Relaxed structures from a DFT study of an O vacancy near the interface of SiO2 on Si3N4

They can include metastable forms and reference structures, such as a clean host or a free molecule. Learned potentials proposed many of the starting structures, and made any amorphous part.

A periodic cell (H11N81O74Si97), relaxed in HSE06:
263
Lattice="11.3 0 0 0 11.3 0 0.0291 0.0511 25.4063" pbc="T T T"
O 6.291 10.143 0.13
Si 6.85 8.622 0.238
O 9.03 5.879 0.326
Si 3.205 9.708 0.29
O 10.481 10.588 0.324
N 1.781 6.476 0.355
N 10.701 7.874 0.452
Si 9.62 2.262 0.691
O 5.002 5.907 0.766
N 4.181 8.357 0.816
O 11.066 2.962 0.943
N 1.665 9.266 0.87
Si 1.141 2.043 1.033
Si 6.141 4.789 1.055
N 3.766 11.134 1.064
N 8.284 3.1 1.291
Si 3.477 3.842 1.31
Si 5.498 10.911 1.271
Si 9.999 6.604 1.403
N 6.261 1.035 1.614
O 2.549 2.552 1.648
N 5.089 3.512 1.699
N 9.259 0.882 1.823
N 6.613 7.963 1.825
Si 10.617 11.138 1.878
N 11.2 5.51 2.009
Si 1.521 6.137 1.975
Si 7.766 1.599 2.074
N 0.676 0.895 2.193
N 2.718 4.967 2.336
N 7.109 5.283 2.413
Si 5.022 8.419 2.375
Si 1.297 9.197 2.57
Si 5.51 2.16 2.709
Si 8.027 3.894 2.804
N 5.191 10.062 2.789
Si 7.385 6.921 2.946
N 9.139 7.099 2.889
H 10.267 9.067 2.935
N 10.979 9.783 2.851
Si 3.742 11.025 2.867
N 1.47 7.548 3.081
N 7.064 2.548 3.409
Si 10.976 4.617 3.459
H 3.61 6.903 3.479
N 2.376 10.188 3.505
N 4.295 1.273 3.616
N 0.875 3.424 3.735
N 9.485 3.846 3.739
N 4.397 7.494 3.693
Si 0.71 1.693 3.814
Si 2.379 4.239 3.844
H 9.734 1.872 4.098
N 10.469 1.274 4.44
Si 9.648 6.717 4.527
N 11.155 5.998 4.643
N 6.819 7.375 4.573
N 2.407 5.663 4.731
Si 1.339 6.918 4.727
N 1.959 1.14 4.894
N 3.43 3.524 4.989
Si 3.522 1.861 5.099
N 8.432 5.554 5.111
Si 1.893 10.717 5.096
H 7.413 2.456 5.207
Si 5.239 7.206 5.16
Si 9.025 4.02 5.458
N 0.328 10.412 5.676
Si 10.287 0.31 5.781
N 9.258 7.782 5.838
Si 7.78 6.849 5.916
N 8.061 2.708 5.962
Si 3.306 4.986 5.958
N 4.864 5.665 6.02
N 1.863 7.692 6.215
N 3.07 10.143 6.24
N 8.925 10.684 6.282
H 10.84 5.003 6.366
H 5.551 10.67 6.431
N 5.066 8.275 6.555
N 4.174 1.535 6.682
N 10.17 4.301 6.654
Si 3.357 8.523 6.799
Si 9.295 9.083 6.893
Si 4.277 11.133 6.974
N 10.735 0.852 7.319
N 2.288 5.166 7.375
Si 5.791 5.272 7.431
N 7.001 6.556 7.393
Si 0.356 10.639 7.382
Si 7.47 2.488 7.555
N 6.064 3.543 7.652
Si 1.84 6.79 7.745
N 7.698 9.161 7.743
Si 7.987 10.896 7.759
N 6.798 0.869 7.922
Si 6.33 8.136 7.852
N 10.762 9.283 7.952
N 1.631 0.209 8.149
Si 4.679 2.545 8.091
Si 10.258 3.794 8.245
N 0.592 3.158 8.273
N 3.174 7.691 8.329
Si 0.532 1.495 8.418
N 8.93 2.716 8.51
Si 1.964 4.063 8.635
N 4.215 10.849 8.703
N 3.274 3.089 8.891
N 4.911 5.546 8.852
N 0.596 6.953 8.944
Si 5.666 0.371 9.241
N 8.878 11.169 9.202
Si 0.25 8.606 9.302
Si 4.307 7.019 9.446
Si 2.595 10.975 9.439
N 5.628 8.15 9.468
Si 9.41 1.466 9.593
N 10.232 4.859 9.588
H 5.285 4.986 9.608
N 5.099 1.86 9.713
N 1.699 9.552 9.871
N 11.09 1.275 9.98
H 9.377 4.854 10.122
N 1.719 4.831 10.168
Si 0.257 5.741 10.202
N 6.472 10.656 10.31
Si 3.571 2.299 10.427
N 2.411 1 10.673
Si 8.058 11.189 10.696
N 10.914 8.686 10.893
Si 5.889 9.139 10.851
N 8.45 1.586 10.993
N 3.874 6.49 11.038
H 8.812 7.04 11.027
Si 0.654 0.876 11.383
Si 2.936 5.02 11.358
Si 1.179 9.221 11.469
N 3.664 3.469 11.736
N 11.179 6.255 11.836
Si 9.983 7.538 11.761
O 7.079 8.751 11.923
N 4.498 9.16 11.923
Si 3.776 7.632 12.324
N 0.947 10.689 12.276
N 8.724 10.775 12.252
N 2.049 8.023 12.403
Si 9.094 1.192 12.507
N 10.802 1.632 12.617
O 2.241 5.425 12.782
Si 1.161 6.622 12.931
O 5.595 4.72 12.968
Si 7.473 9.928 13.019
N 6.116 11.05 13.053
Si 4.508 3.527 13.297
N 9.616 8.163 13.311
Si 4.637 10.23 13.322
H 10.184 8.977 13.517
O 3.284 11.102 13.513
O 5.386 2.225 13.635
O 8.038 1.661 13.676
N 4.664 7.045 13.765
Si 1.714 10.768 13.791
Si 6.017 5.953 13.927
O 7.465 6.738 13.88
Si 6.516 1.143 13.971
Si 0.128 1.939 14.163
O 1.146 3.179 14.315
O 0.837 6.891 14.508
Si 8.439 7.903 14.524
O 0.981 0.631 14.599
O 3.582 3.753 14.66
N 7.605 9.412 14.671
O 1.488 9.452 14.67
N 4.876 9.537 14.903
O 10.254 2.175 15.23
O 6.229 5.164 15.338
Si 4.525 7.915 15.252
Si 1.522 8.042 15.442
O 6.427 0.515 15.48
Si 2.241 3.333 15.518
Si 6.315 10.176 15.634
O 3.042 7.657 15.819
O 9.186 7.636 15.934
O 2.446 1.882 16.266
O 5.63 7.389 16.344
O 1.572 4.342 16.666
Si 6.348 5.969 16.73
Si 10.25 1.997 16.828
O 0.798 8.262 16.86
O 10.589 5.785 17.134
O 8.754 1.555 17.171
O 6.179 9.948 17.245
O 0.098 0.96 17.261
Si 9.323 6.772 17.297
Si 1.702 0.9 17.367
O 7.836 6.098 17.366
O 1.976 10.584 17.438
O 10.59 3.334 17.64
Si 0.275 4.614 17.703
O 5.485 5.119 17.755
Si 1.216 9.28 18.062
O 4.695 2.785 18.37
Si 7.978 1.78 18.556
O 7.286 3.244 18.622
Si 5.842 10.764 18.608
O 4.387 0.153 18.742
O 6.834 0.7 18.701
O 2.271 1.548 18.739
Si 5.809 3.901 18.748
O 9.606 7.578 18.683
O 11.106 9.719 18.736
Si 3.84 1.631 19.122
O 2.148 8.456 19.118
Si 9.975 8.896 19.558
O 9.055 1.459 19.707
O 8.57 9.645 19.802
O 6.033 9.841 19.93
Si 0.666 4.851 20.139
O 3.829 6.573 20.148
O 5.729 4.622 20.186
Si 2.458 7.433 20.349
O 1.85 3.795 20.501
O 1.22 6.368 20.475
O 3.931 2.112 20.66
Si 7.356 9.865 20.866
O 10.637 4.472 21.083
Si 4.807 5.628 21.052
O 10.604 8.77 21.057
Si 8.949 0.989 21.25
Si 3.082 3.263 21.415
O 7.637 0.043 21.518
O 10.219 0.076 21.65
O 2.722 8.325 21.687
O 3.906 4.576 21.898
O 8.925 2.425 21.997
O 5.748 6.548 21.968
O 7.238 8.723 22.005
Si 10.824 9.968 22.157
Si 10.021 3.581 22.342
O 1.106 10.25 22.387
O 2.572 2.506 22.72
O 11.247 2.733 22.938
Si 6.773 7.415 22.862
Si 2.138 9.139 22.948
O 8.062 6.517 23.26
O 10.108 9.457 23.507
Si 1.358 2.985 23.636
O 9.328 4.394 23.567
O 1.421 4.655 23.734
O 1.213 8.113 23.797
O 3.651 6.556 24.008
O 3.198 9.744 24.036
Si 8.337 5.376 24.389
N 6.087 7.792 24.385
Si 2.515 5.516 24.578
H 9.529 1.854 24.716
O 1.468 1.936 24.868
O 6.939 4.763 24.992
Si 4.69 7.161 25.132
Si 9.94 9.266 25.096
O 3.329 4.247 25.17
Si 1.049 7.986 25.393
O 8.424 8.875 25.359

A periodic cell (H11N81O74Si97, charge -1, net moment 1 μB), relaxed in HSE06:
263
Lattice="11.3 0 0 0 11.3 0 0.0291 0.0511 25.4063" pbc="T T T"
O 6.305 10.142 0.123
Si 6.859 8.619 0.237
O 9.035 5.89 0.327
Si 3.217 9.71 0.284
O 10.485 10.59 0.324
N 1.794 6.479 0.352
N 10.713 7.873 0.45
Si 9.634 2.267 0.694
O 5.011 5.909 0.767
N 4.192 8.36 0.814
O 11.081 2.967 0.938
N 1.675 9.27 0.862
Si 1.152 2.043 1.034
Si 6.151 4.792 1.062
N 3.782 11.137 1.051
N 8.299 3.107 1.29
Si 3.489 3.842 1.306
Si 5.512 10.915 1.264
Si 10.011 6.606 1.406
N 6.277 1.04 1.602
O 2.564 2.549 1.637
N 5.1 3.513 1.694
N 9.271 0.887 1.824
N 6.626 7.963 1.824
Si 10.628 11.141 1.88
N 11.214 5.512 2.003
Si 1.534 6.14 1.974
Si 7.779 1.605 2.072
N 0.685 0.898 2.191
N 2.728 4.966 2.326
N 7.122 5.286 2.415
Si 5.036 8.424 2.377
Si 1.312 9.201 2.567
Si 5.524 2.162 2.704
Si 8.043 3.898 2.808
N 10.993 9.783 2.844
N 5.206 10.068 2.778
N 9.154 7.101 2.889
H 10.28 9.069 2.945
Si 3.755 11.032 2.859
Si 7.4 6.924 2.951
N 1.487 7.552 3.075
N 7.076 2.55 3.404
Si 10.993 4.62 3.458
H 3.623 6.917 3.493
N 2.389 10.197 3.49
N 4.309 1.276 3.601
N 0.892 3.427 3.727
N 9.502 3.85 3.735
N 4.418 7.502 3.696
Si 0.725 1.695 3.821
Si 2.396 4.244 3.841
H 9.75 1.874 4.125
N 10.49 1.273 4.451
Si 9.667 6.716 4.53
N 11.176 6.001 4.635
N 6.84 7.378 4.572
N 2.432 5.671 4.719
Si 1.361 6.924 4.728
N 1.983 1.145 4.88
N 3.451 3.531 4.977
Si 3.545 1.867 5.093
N 8.451 5.553 5.111
Si 1.916 10.721 5.095
H 7.443 2.446 5.222
Si 5.262 7.214 5.168
Si 9.051 4.02 5.463
N 0.356 10.416 5.673
Si 10.32 0.316 5.806
N 9.281 7.782 5.834
Si 7.803 6.854 5.919
N 8.105 2.697 5.961
Si 3.327 4.994 5.954
N 4.888 5.669 6.014
N 1.885 7.698 6.207
N 3.111 10.142 6.206
H 5.604 10.699 6.287
N 8.962 10.676 6.289
H 10.867 5.002 6.381
N 5.094 8.285 6.555
N 4.219 1.536 6.651
N 10.198 4.294 6.653
Si 3.382 8.531 6.799
Si 9.332 9.079 6.901
Si 4.352 11.124 6.909
N 10.769 0.841 7.345
N 2.303 5.166 7.359
Si 5.822 5.269 7.427
N 7.022 6.562 7.39
Si 0.39 10.634 7.388
Si 7.517 2.475 7.562
N 6.111 3.546 7.624
Si 1.858 6.788 7.74
N 7.733 9.157 7.75
Si 8.042 10.893 7.778
N 6.845 0.851 7.893
Si 6.355 8.143 7.863
N 10.797 9.27 7.943
N 1.665 0.189 8.141
Si 4.721 2.55 8.065
N 0.636 3.134 8.244
Si 10.3 3.761 8.242
N 3.198 7.683 8.314
Si 0.567 1.47 8.475
N 8.97 2.691 8.52
Si 1.995 4.049 8.621
N 4.292 10.802 8.616
N 4.939 5.544 8.843
N 3.328 3.107 8.87
N 0.61 6.951 8.929
Si 5.699 0.355 9.199
N 8.914 11.161 9.23
Si 0.29 8.61 9.305
Si 4.324 7.011 9.441
Si 2.668 10.949 9.408
N 5.64 8.144 9.471
N 10.252 4.852 9.563
H 5.28 4.962 9.597
Si 9.454 1.462 9.652
N 5.167 1.861 9.654
N 1.74 9.532 9.861
N 11.133 1.314 10.036
N 1.732 4.834 10.14
H 9.424 4.779 10.134
Si 0.269 5.739 10.181
N 6.473 10.647 10.3
Si 3.633 2.259 10.391
N 2.597 0.914 10.587
Si 8.05 11.188 10.703
N 10.925 8.709 10.881
Si 5.866 9.145 10.853
N 8.408 1.581 10.994
N 3.873 6.488 11.027
H 8.819 7.071 10.986
Si 2.938 5.005 11.337
Si 0.743 1.094 11.521
Si 1.178 9.289 11.466
N 3.678 3.462 11.701
Si 9.987 7.559 11.733
N 11.173 6.263 11.806
O 7.031 8.74 11.942
N 4.463 9.165 11.917
Si 3.749 7.633 12.309
N 0.937 10.747 12.27
N 8.65 10.781 12.28
N 2.034 8.041 12.4
Si 8.985 1.208 12.551
N 10.609 1.653 12.707
O 2.233 5.432 12.754
Si 1.151 6.633 12.904
O 5.57 4.69 12.99
Si 7.406 9.932 13.027
N 6.046 11.043 13.068
Si 4.447 3.519 13.293
N 9.596 8.165 13.291
Si 4.57 10.225 13.329
H 10.131 9.006 13.481
O 3.24 11.108 13.574
O 7.905 1.685 13.697
O 5.267 2.197 13.681
N 4.642 7.032 13.756
Si 1.65 10.813 13.797
Si 5.992 5.94 13.922
O 7.444 6.721 13.869
Si 6.413 1.132 13.997
Si 0.038 1.962 14.173
O 1.062 3.207 14.344
O 0.803 6.893 14.482
Si 8.415 7.897 14.498
O 0.899 0.651 14.635
O 3.513 3.78 14.652
N 7.561 9.396 14.674
O 1.42 9.475 14.668
N 4.831 9.517 14.909
Si 4.479 7.897 15.24
O 10.214 2.231 15.301
O 6.209 5.169 15.346
Si 1.475 8.056 15.41
O 6.353 0.491 15.505
Si 2.179 3.342 15.51
Si 6.267 10.15 15.637
O 2.991 7.652 15.794
O 9.158 7.62 15.915
O 2.413 1.896 16.27
O 5.567 7.379 16.359
O 1.526 4.339 16.692
Si 6.309 5.974 16.733
O 0.767 8.257 16.848
Si 10.226 2.003 16.876
O 10.537 5.768 17.147
O 8.735 1.529 17.21
O 0.072 0.96 17.305
Si 9.286 6.777 17.288
O 6.156 9.926 17.258
Si 1.677 0.901 17.357
O 7.791 6.123 17.384
O 1.958 10.583 17.427
O 10.557 3.324 17.73
Si 0.235 4.611 17.72
O 5.459 5.107 17.758
Si 1.199 9.276 18.041
O 4.683 2.768 18.37
Si 7.952 1.767 18.581
O 7.266 3.234 18.637
Si 5.823 10.746 18.616
O 6.809 0.687 18.733
O 2.258 1.534 18.738
Si 5.789 3.891 18.747
O 9.58 7.592 18.672
O 11.098 9.72 18.735
O 4.368 0.134 18.759
Si 3.822 1.618 19.119
O 2.13 8.45 19.105
Si 9.962 8.902 19.549
O 9.025 1.46 19.74
O 8.563 9.66 19.808
O 6.021 9.828 19.945
Si 0.65 4.858 20.142
O 3.822 6.577 20.145
O 5.711 4.614 20.186
Si 2.448 7.437 20.34
O 1.832 3.796 20.507
O 1.214 6.37 20.49
O 3.914 2.111 20.657
Si 7.348 9.862 20.873
Si 4.796 5.628 21.048
O 10.625 4.475 21.1
O 10.592 8.771 21.052
Si 8.933 0.985 21.276
Si 3.069 3.264 21.41
O 7.625 11.333 21.546
O 10.209 0.074 21.666
O 2.721 8.333 21.676
O 3.89 4.579 21.894
O 8.919 2.419 22.03
O 5.744 6.542 21.966
O 7.242 8.711 22.004
Si 10.819 9.963 22.155
Si 10.02 3.577 22.355
O 1.102 10.248 22.383
O 2.573 2.506 22.721
O 11.251 2.73 22.942
Si 6.774 7.405 22.86
Si 2.14 9.14 22.941
O 8.062 6.504 23.254
O 10.115 9.447 23.509
Si 1.361 2.983 23.64
O 9.338 4.392 23.585
O 1.425 4.653 23.741
O 1.221 8.11 23.792
O 3.661 6.555 24.006
O 3.205 9.744 24.028
Si 8.342 5.377 24.396
N 6.095 7.787 24.384
Si 2.524 5.516 24.578
H 9.541 1.854 24.72
O 1.474 1.93 24.868
O 6.944 4.764 24.996
Si 4.698 7.161 25.133
Si 9.949 9.264 25.1
O 3.343 4.247 25.164
Si 1.061 7.988 25.391
O 8.433 8.87 25.356

A periodic cell (H11N81O75Si97), relaxed in r2SCAN:
264
Lattice="11.3 0 0 0 11.3 0 0.0291 0.0511 25.4063" pbc="T T T"
O 6.308 10.151 0.121
N 1.783 6.555 0.213
Si 6.877 8.629 0.226
Si 3.242 9.767 0.332
O 8.991 5.93 0.372
N 10.708 7.912 0.406
O 10.499 10.612 0.374
Si 9.605 2.139 0.589
O 11.141 2.686 0.564
O 4.973 5.928 0.689
N 4.219 8.4 0.79
Si 1.161 1.75 0.863
N 1.692 9.322 0.872
Si 3.397 3.846 1.035
Si 6.095 4.81 1.009
N 3.808 11.173 1.096
O 2.529 2.484 1.225
N 8.379 3.086 1.256
Si 5.542 10.931 1.276
Si 10.029 6.632 1.382
N 5.018 3.514 1.54
N 6.284 1.072 1.564
Si 1.551 6.125 1.821
N 6.648 7.976 1.812
N 9.251 0.844 1.865
N 11.225 5.493 1.915
Si 10.616 11.117 1.952
Si 7.78 1.62 2.073
N 0.691 0.866 2.227
N 2.707 4.911 2.186
N 7.093 5.285 2.366
Si 5.061 8.439 2.359
Si 5.484 2.216 2.61
Si 1.337 9.191 2.566
Si 8.058 3.918 2.735
N 5.244 10.077 2.798
Si 7.41 6.916 2.918
N 9.17 7.095 2.878
N 11.007 9.743 2.881
Si 3.785 11.034 2.878
N 1.51 7.524 2.995
H 10.302 9.018 2.974
N 7.035 2.619 3.342
Si 11.018 4.613 3.382
H 3.624 6.939 3.451
N 2.417 10.179 3.505
N 4.295 1.312 3.56
N 0.931 3.423 3.649
N 9.518 3.855 3.68
Si 2.444 4.247 3.736
N 4.431 7.503 3.665
Si 0.743 1.706 3.798
H 9.748 1.839 4.057
N 10.503 1.295 4.442
Si 9.691 6.705 4.514
N 2.475 5.667 4.633
N 11.2 5.984 4.583
Si 1.384 6.905 4.649
N 6.854 7.363 4.554
N 1.985 1.148 4.888
N 3.472 3.531 4.918
Si 3.551 1.874 5.069
N 8.475 5.541 5.097
Si 5.271 7.206 5.134
Si 1.92 10.721 5.087
H 7.398 2.486 5.184
Si 9.065 4 5.407
N 0.357 10.411 5.663
Si 10.317 0.313 5.772
N 9.3 7.768 5.828
N 8.081 2.7 5.92
Si 3.329 4.983 5.895
Si 7.816 6.833 5.9
N 4.888 5.664 5.993
N 1.896 7.679 6.154
N 3.1 10.142 6.224
H 10.939 4.911 6.303
N 8.955 10.678 6.263
H 5.578 10.682 6.391
N 5.099 8.275 6.531
N 10.234 4.243 6.594
N 4.202 1.542 6.655
Si 3.386 8.517 6.764
Si 9.329 9.075 6.878
Si 4.309 11.136 6.95
N 10.77 0.851 7.308
N 2.298 5.154 7.316
Si 5.813 5.268 7.408
N 7.03 6.547 7.377
Si 0.391 10.637 7.37
Si 7.501 2.482 7.523
N 6.095 3.541 7.626
Si 1.853 6.784 7.696
N 7.732 9.154 7.735
Si 8.019 10.891 7.743
Si 6.36 8.132 7.837
N 6.832 0.864 7.903
N 10.796 9.282 7.941
N 1.666 0.201 8.143
Si 4.708 2.548 8.071
Si 10.293 3.783 8.205
N 0.628 3.151 8.257
N 3.191 7.679 8.292
Si 0.569 1.489 8.408
N 8.96 2.709 8.479
Si 1.998 4.063 8.603
N 4.253 10.847 8.68
N 4.924 5.542 8.828
N 3.305 3.089 8.874
N 0.618 6.948 8.916
Si 5.702 0.369 9.227
N 8.913 11.168 9.187
Si 0.277 8.599 9.293
Si 4.321 7.016 9.426
Si 2.633 10.962 9.431
N 10.258 4.853 9.55
N 5.646 8.146 9.453
Si 9.438 1.469 9.581
H 5.301 4.984 9.586
N 5.137 1.861 9.698
N 1.735 9.539 9.867
N 11.122 1.276 9.972
N 1.749 4.834 10.139
H 9.392 4.855 10.07
Si 0.28 5.735 10.18
N 6.505 10.648 10.295
Si 3.606 2.295 10.414
N 2.452 0.99 10.666
Si 8.091 11.183 10.681
Si 5.911 9.134 10.84
N 10.936 8.68 10.886
N 8.476 1.587 10.98
N 3.898 6.492 11.028
H 8.824 7.045 11.047
Si 2.959 5.017 11.341
Si 0.681 0.871 11.38
Si 1.205 9.212 11.465
N 3.694 3.47 11.722
N 11.2 6.244 11.822
Si 10.005 7.535 11.769
O 7.092 8.745 11.927
N 4.514 9.165 11.914
N 8.746 10.769 12.244
Si 3.803 7.632 12.32
N 0.973 10.68 12.277
N 2.07 8.01 12.402
Si 9.112 1.19 12.499
N 10.822 1.616 12.614
O 2.26 5.405 12.771
Si 1.181 6.606 12.928
O 5.618 4.719 12.999
Si 7.487 9.934 13.015
N 6.133 11.06 13.041
Si 4.518 3.527 13.296
N 9.654 8.148 13.335
Si 4.657 10.239 13.315
H 10.23 8.961 13.537
O 3.305 11.114 13.51
O 5.391 2.222 13.633
O 8.049 1.671 13.659
N 4.692 7.051 13.77
Si 1.741 10.753 13.795
O 7.494 6.743 13.915
Si 6.53 1.15 13.964
Si 6.043 5.954 13.958
Si 0.13 1.895 14.172
O 1.117 3.159 14.337
O 0.864 6.871 14.511
O 1.013 0.61 14.617
Si 8.462 7.925 14.551
O 3.577 3.736 14.653
O 1.525 9.433 14.675
N 7.62 9.433 14.67
N 4.891 9.554 14.907
O 10.225 2.041 15.22
Si 4.551 7.929 15.256
O 6.248 5.179 15.384
Si 1.552 8.021 15.45
O 6.444 0.532 15.481
Si 2.234 3.333 15.52
Si 6.329 10.193 15.646
O 3.075 7.645 15.832
O 9.171 7.72 15.995
O 2.421 1.903 16.326
O 5.663 7.426 16.355
O 1.587 4.401 16.608
Si 10.241 1.962 16.828
Si 6.359 6.001 16.774
O 0.84 8.244 16.877
O 10.572 5.816 17.028
O 8.743 1.569 17.232
O 0.086 0.933 17.316
Si 9.345 6.812 17.331
O 6.192 9.978 17.263
Si 1.697 0.891 17.417
O 7.842 6.152 17.433
O 10.597 3.356 17.505
O 2.024 10.573 17.459
Si 0.257 4.644 17.58
O 5.442 5.183 17.788
Si 1.291 9.246 18.082
O 4.605 2.793 18.405
Si 7.919 1.855 18.578
O 7.186 3.297 18.597
Si 5.856 10.768 18.646
O 9.713 7.58 18.742
O 4.393 0.139 18.821
O 6.826 0.723 18.755
O 2.244 1.508 18.821
Si 5.698 3.936 18.768
O 11.189 9.732 18.751
O 0.58 4.902 19.119
Si 3.816 1.618 19.203
O 2.177 8.378 19.158
Si 10.098 8.908 19.609
O 8.948 1.637 19.797
O 8.686 9.625 19.896
O 6.111 9.803 19.935
O 5.557 4.595 20.221
O 3.729 6.571 20.582
Si 2.408 7.532 20.553
O 3.947 2.045 20.754
Si 0.805 4.939 20.763
O 1.937 3.772 20.866
O 1.163 6.549 20.86
Si 7.414 9.805 20.901
O 10.832 8.94 21.117
Si 8.873 1.054 21.293
Si 4.759 5.507 21.291
O 10.727 4.361 21.473
O 10.231 0.193 21.554
O 7.653 11.296 21.568
Si 3.126 3.094 21.699
O 2.613 8.768 21.652
O 7.32 8.613 21.996
O 5.851 6.385 22.072
O 8.915 2.39 22.196
O 4.067 4.326 22.205
Si 10.807 10.154 22.191
Si 10.146 3.382 22.633
O 1.101 10.828 22.658
O 2.577 2.015 22.813
Si 6.879 7.307 22.897
O 11.298 2.264 23.046
Si 2.179 9.453 23.022
O 1.449 5.262 23.122
Si 1.248 1.325 23.348
O 8.176 6.386 23.269
O 10.08 9.652 23.513
O 1.157 8.475 23.776
O 9.482 4.205 23.875
O 3.68 6.744 23.902
O 3.282 9.96 24.07
Si 2.429 5.666 24.252
N 6.166 7.771 24.381
Si 8.404 5.286 24.458
H 9.282 1.621 24.696
O 1.391 0.937 24.887
O 3.172 4.367 24.937
O 6.954 4.727 24.985
Si 4.701 7.207 25.075
Si 9.946 9.322 25.108
O 8.44 8.911 25.32
Si 1.058 8.077 25.357
